Relaxed structures from a DFT study of CH3F adsorbed on Al/Ir-terminated IrAl(110)

They can include metastable forms and reference structures, such as a clean host or a free molecule. Learned potentials proposed many of the starting structures, and made any amorphous part.

A slab (Al32CFH3Ir32), relaxed in rev-vdW-DF2 with the first 32 atoms held:
69
Lattice="10.4141 0 0 -3.4714 9.8185 0 0 0 25" pbc="T T F"
Ir 0.868 1.227 6
Al 3.471 1.227 6
Ir 6.075 1.227 6
Al 8.678 1.227 6
Al 0 3.682 6
Ir 2.603 3.682 6
Al 5.207 3.682 6
Ir 7.81 3.682 6
Ir -0.868 6.136 6
Al 1.736 6.136 6
Ir 4.339 6.136 6
Al 6.943 6.136 6
Al -1.736 8.591 6
Ir 0.868 8.591 6
Al 3.471 8.591 6
Ir 6.075 8.591 6
Al 0 0 8.126
Ir 2.603 0 8.126
Al 5.207 0 8.126
Ir 7.81 0 8.126
Ir -0.868 2.455 8.126
Al 1.736 2.455 8.126
Ir 4.339 2.455 8.126
Al 6.943 2.455 8.126
Al -1.736 4.909 8.126
Ir 0.868 4.909 8.126
Al 3.471 4.909 8.126
Ir 6.075 4.909 8.126
Ir -2.603 7.364 8.126
Al 0 7.364 8.126
Ir 2.603 7.364 8.126
Al 5.207 7.364 8.126
Ir 0.867 1.226 10.197
Ir 6.074 1.228 10.196
Ir 2.604 3.683 10.199
Ir 7.81 3.682 10.196
Ir -0.867 6.136 10.196
Ir 4.338 6.136 10.199
Ir 0.869 8.59 10.196
Ir 6.076 8.592 10.197
Al 3.47 1.228 10.274
Al 8.683 1.224 10.28
Al 0.001 3.681 10.273
Al 5.207 3.682 10.276
Al 1.736 6.136 10.279
Al 6.942 6.137 10.274
Al -1.74 8.594 10.277
Al 3.472 8.59 10.273
Ir 2.598 0.003 12.274
Ir -0.859 2.453 12.277
Ir 4.339 2.453 12.278
Ir 0.864 4.907 12.28
Ir 6.076 4.91 12.278
Ir 2.605 7.368 12.28
Ir 7.806 7.368 12.274
Ir 4.344 9.811 12.277
Al 5.207 0.002 12.515
Al 1.734 2.45 12.517
Al 6.946 2.452 12.501
Al 3.47 4.91 12.518
Al 8.677 4.909 12.515
Al -0.001 7.364 12.51
Al 5.211 7.367 12.518
Al 0 -0.001 12.685
F -3.431 9.79 14.883
H 8.507 0.242 15.468
H 9.548 1.719 15.459
C 9.494 0.653 15.711
H 9.794 0.448 16.743

A slab (Al32CFH3Ir32), relaxed in rev-vdW-DF2 with the first 32 atoms held:
69
Lattice="10.4141 0 0 -3.4714 9.8185 0 0 0 25" pbc="T T F"
Ir 0.868 1.227 6
Al 3.471 1.227 6
Ir 6.075 1.227 6
Al 8.678 1.227 6
Al 0 3.682 6
Ir 2.603 3.682 6
Al 5.207 3.682 6
Ir 7.81 3.682 6
Ir -0.868 6.136 6
Al 1.736 6.136 6
Ir 4.339 6.136 6
Al 6.943 6.136 6
Al -1.736 8.591 6
Ir 0.868 8.591 6
Al 3.471 8.591 6
Ir 6.075 8.591 6
Al 0 0 8.126
Ir 2.603 0 8.126
Al 5.207 0 8.126
Ir 7.81 0 8.126
Ir -0.868 2.455 8.126
Al 1.736 2.455 8.126
Ir 4.339 2.455 8.126
Al 6.943 2.455 8.126
Al -1.736 4.909 8.126
Ir 0.868 4.909 8.126
Al 3.471 4.909 8.126
Ir 6.075 4.909 8.126
Ir -2.603 7.364 8.126
Al 0 7.364 8.126
Ir 2.603 7.364 8.126
Al 5.207 7.364 8.126
Ir 0.869 1.227 10.196
Ir 6.074 1.226 10.199
Ir 2.604 3.681 10.196
Ir 7.811 3.683 10.197
Ir -0.869 6.135 10.197
Ir 4.339 6.137 10.196
Ir 0.868 8.592 10.199
Ir 6.074 8.591 10.196
Al 3.472 1.227 10.279
Al 8.677 1.228 10.274
Al -0.004 3.685 10.277
Al 5.208 3.681 10.273
Al 1.734 6.137 10.274
Al 6.947 6.133 10.28
Al -1.734 8.591 10.273
Al 3.471 8.591 10.276
Ir 7.812 0 12.278
Ir 4.341 2.459 12.28
Ir 9.542 2.459 12.274
Ir 0.862 4.912 12.274
Ir 6.079 4.901 12.277
Ir -2.595 7.362 12.277
Ir 2.603 7.362 12.278
Ir -0.872 9.816 12.28
Al 5.206 0.001 12.518
Al 10.412 -0.001 12.515
Al 1.735 2.455 12.51
Al 6.947 2.457 12.518
Al 3.471 4.911 12.515
Al -0.001 7.359 12.518
Al 5.21 7.361 12.501
Al -1.735 4.909 12.685
F -1.697 4.882 14.883
H 6.768 5.144 15.466
H 7.802 6.626 15.456
C 7.752 5.56 15.709
H 8.052 5.358 16.742

A slab (Al32CFH3Ir32), relaxed in rev-vdW-DF2 with the first 32 atoms held:
69
Lattice="10.4141 0 0 -3.4714 9.8185 0 0 0 25" pbc="T T F"
Ir 0.868 1.227 6
Al 3.471 1.227 6
Ir 6.075 1.227 6
Al 8.678 1.227 6
Al 0 3.682 6
Ir 2.603 3.682 6
Al 5.207 3.682 6
Ir 7.81 3.682 6
Ir -0.868 6.136 6
Al 1.736 6.136 6
Ir 4.339 6.136 6
Al 6.943 6.136 6
Al -1.736 8.591 6
Ir 0.868 8.591 6
Al 3.471 8.591 6
Ir 6.075 8.591 6
Al 0 0 8.126
Ir 2.603 0 8.126
Al 5.207 0 8.126
Ir 7.81 0 8.126
Ir -0.868 2.455 8.126
Al 1.736 2.455 8.126
Ir 4.339 2.455 8.126
Al 6.943 2.455 8.126
Al -1.736 4.909 8.126
Ir 0.868 4.909 8.126
Al 3.471 4.909 8.126
Ir 6.075 4.909 8.126
Ir -2.603 7.364 8.126
Al 0 7.364 8.126
Ir 2.603 7.364 8.126
Al 5.207 7.364 8.126
Ir 0.868 1.228 10.199
Ir 6.074 1.227 10.196
Ir 2.603 3.681 10.199
Ir 7.812 3.681 10.196
Ir -0.867 6.136 10.196
Ir 4.34 6.138 10.197
Ir 0.867 8.591 10.196
Ir 6.074 8.59 10.197
Al 3.471 1.228 10.276
Al 8.68 1.226 10.273
Al 0 3.682 10.279
Al 5.206 3.683 10.274
Al 1.737 6.135 10.273
Al 6.939 6.14 10.277
Al -1.737 8.592 10.274
Al 3.476 8.588 10.28
Ir 4.341 2.455 12.278
Ir 9.542 2.452 12.28
Ir 0.869 4.914 12.28
Ir 6.07 4.913 12.273
Ir 2.608 7.356 12.276
Ir 7.805 7.367 12.274
Ir -0.868 9.817 12.278
Ir 4.348 9.816 12.277
Al 1.735 2.455 12.518
Al 6.941 2.454 12.515
Al -1.736 4.909 12.51
Al 3.475 4.912 12.517
Al 0 7.365 12.515
Al 1.739 9.816 12.501
Al 6.942 9.814 12.518
Al 5.207 7.363 12.685
F 5.243 7.329 14.883
H 3.292 7.615 15.447
H 4.353 9.078 15.479
C 4.281 8.008 15.71
H 4.564 7.78 16.743

A slab (Al32CFH3Ir32), relaxed in rev-vdW-DF2 with the first 32 atoms held:
69
Lattice="10.4141 0 0 -3.4714 9.8185 0 0 0 25" pbc="T T F"
Ir 0.868 1.227 6
Al 3.471 1.227 6
Ir 6.075 1.227 6
Al 8.678 1.227 6
Al 0 3.682 6
Ir 2.603 3.682 6
Al 5.207 3.682 6
Ir 7.81 3.682 6
Ir -0.868 6.136 6
Al 1.736 6.136 6
Ir 4.339 6.136 6
Al 6.943 6.136 6
Al -1.736 8.591 6
Ir 0.868 8.591 6
Al 3.471 8.591 6
Ir 6.075 8.591 6
Al 0 0 8.126
Ir 2.603 0 8.126
Al 5.207 0 8.126
Ir 7.81 0 8.126
Ir -0.868 2.455 8.126
Al 1.736 2.455 8.126
Ir 4.339 2.455 8.126
Al 6.943 2.455 8.126
Al -1.736 4.909 8.126
Ir 0.868 4.909 8.126
Al 3.471 4.909 8.126
Ir 6.075 4.909 8.126
Ir -2.603 7.364 8.126
Al 0 7.364 8.126
Ir 2.603 7.364 8.126
Al 5.207 7.364 8.126
Ir 0.867 1.228 10.196
Ir 6.074 1.226 10.197
Ir 2.603 3.682 10.196
Ir 7.811 3.683 10.199
Ir -0.869 6.136 10.199
Ir 4.34 6.136 10.196
Ir 0.869 8.593 10.197
Ir 6.076 8.59 10.196
Al 3.476 1.224 10.28
Al 8.677 1.228 10.274
Al 0 3.682 10.276
Al 5.208 3.681 10.273
Al 1.734 6.137 10.274
Al 6.943 6.136 10.279
Al -1.735 8.59 10.273
Al 3.467 8.594 10.277
Ir 7.805 0.003 12.274
Ir -0.868 2.453 12.278
Ir 4.348 2.453 12.277
Ir 0.869 4.91 12.278
Ir 6.071 4.907 12.279
Ir -2.602 7.369 12.28
Ir 2.599 7.368 12.274
Ir -0.863 9.811 12.277
Al 0 0.002 12.515
Al 1.739 2.453 12.501
Al 6.941 2.45 12.518
Al -1.737 4.91 12.518
Al 3.47 4.909 12.515
Al 0.004 7.367 12.517
Al 5.206 7.364 12.51
Al 5.207 -0.001 12.685
F 1.774 9.79 14.884
H 3.297 0.243 15.466
H 4.34 1.72 15.46
C 4.284 0.653 15.711
H 4.581 0.447 16.744

A slab (Al32CFH3Ir32), relaxed in rev-vdW-DF2 with the first 32 atoms held:
69
Lattice="10.4141 0 0 -3.4714 9.8185 0 0 0 25" pbc="T T F"
Ir 0.868 1.227 6
Al 3.471 1.227 6
Ir 6.075 1.227 6
Al 8.678 1.227 6
Al 0 3.682 6
Ir 2.603 3.682 6
Al 5.207 3.682 6
Ir 7.81 3.682 6
Ir -0.868 6.136 6
Al 1.736 6.136 6
Ir 4.339 6.136 6
Al 6.943 6.136 6
Al -1.736 8.591 6
Ir 0.868 8.591 6
Al 3.471 8.591 6
Ir 6.075 8.591 6
Al 0 0 8.126
Ir 2.603 0 8.126
Al 5.207 0 8.126
Ir 7.81 0 8.126
Ir -0.868 2.455 8.126
Al 1.736 2.455 8.126
Ir 4.339 2.455 8.126
Al 6.943 2.455 8.126
Al -1.736 4.909 8.126
Ir 0.868 4.909 8.126
Al 3.471 4.909 8.126
Ir 6.075 4.909 8.126
Ir -2.603 7.364 8.126
Al 0 7.364 8.126
Ir 2.603 7.364 8.126
Al 5.207 7.364 8.126
Ir 0.867 1.228 10.196
Ir 6.076 1.228 10.199
Ir 2.604 3.682 10.196
Ir 7.81 3.681 10.199
Ir -0.867 6.138 10.197
Ir 4.339 6.136 10.196
Ir 0.867 8.59 10.197
Ir 6.074 8.592 10.196
Al 3.473 1.226 10.274
Al 8.678 1.228 10.279
Al -0.002 3.683 10.273
Al 5.207 3.682 10.276
Al 1.731 6.14 10.28
Al 6.944 6.136 10.274
Al -1.732 8.588 10.277
Al 3.47 8.592 10.273
Ir -0.864 2.457 12.28
Ir 4.338 2.454 12.278
Ir 0.859 4.911 12.277
Ir 6.075 4.911 12.278
Ir -2.598 7.361 12.274
Ir 2.599 7.371 12.277
Ir -0.863 9.814 12.274
Ir 4.338 9.814 12.28
Al 0.001 0 12.51
Al 1.737 2.455 12.514
Al 6.944 2.454 12.518
Al -1.735 4.914 12.517
Al 3.468 4.911 12.501
Al 5.206 7.362 12.515
Al 1.732 9.816 12.518
Al -0.001 7.364 12.684
F -0.045 7.39 14.882
H 0.823 5.623 15.458
H 1.894 7.079 15.473
C 0.899 6.687 15.712
H 0.6 6.897 16.744
